Relaxed structures: Fm-3m NdS(100) on I4/mmm Sr2TiO4(001)

1 cell of NdS(100) on 1 of Sr2TiO4(001), with [01-1] along [010]; the film is strained by −4.3% and −4.3% in the plane and +0.5% along its normal. The learned potential PET-MAD placed the film on the substrate, for up to three pairs of terminations. DFT then relaxed up to 6 Å on each side of the interface, with the rest of the substrate held and the rest of the film rigid, and the same atoms of each slab alone.

The interface (5 Nd, 12 O, 5 S, 6 Sr and 3 Ti atoms), relaxed in r2SCAN+rVV10:
31
Lattice="3.8813 0 0 0 3.8813 0 0 0 44.8" pbc="T T F"
O 3.874 3.88 6.718
Sr 1.946 1.946 6.885
Ti 0.002 0.004 8.658
O 1.937 0.001 8.672
O 3.878 1.942 8.67
Sr 1.942 1.944 10.517
O 3.876 0.001 10.671
O 1.941 1.941 12.984
Sr 0 0 13.143
O 1.941 0 14.974
O 0 1.941 14.974
Ti 1.941 1.941 14.974
Sr 0 0 16.805
O 1.941 1.941 16.964
O 0.001 3.88 19.291
Sr 1.942 1.94 19.434
Ti 0.001 3.88 21.229
O 0.001 1.939 21.285
O 1.942 3.88 21.285
Sr 1.942 1.939 23.001
O 0.002 3.88 23.365
Nd 0.003 3.879 25.731
S 1.943 1.938 25.907
S 0.004 3.877 28.695
Nd 1.945 1.937 28.838
S 1.945 1.936 31.643
Nd 0.005 3.877 31.643
S 0.002 0.002 34.597
Nd 1.943 1.941 34.628
Nd 0.004 0.003 37.46
S 1.944 1.944 37.849

The strained slab of Fm-3m NdS(100) alone (5 Nd and 5 S atoms), relaxed in r2SCAN+rVV10:
10
Lattice="3.8813 0 0 0 3.8813 0 0 0 25.6" pbc="T T F"
S 1.948 1.933 6.812
Nd 0.007 3.874 7.26
Nd 1.948 1.932 9.898
S 0.008 3.872 9.986
S 1.949 1.93 12.797
Nd 0.008 3.87 12.797
Nd 1.947 1.935 15.782
S 0.006 3.877 15.751
Nd 0.007 3.878 18.614
S 1.948 1.938 19.002
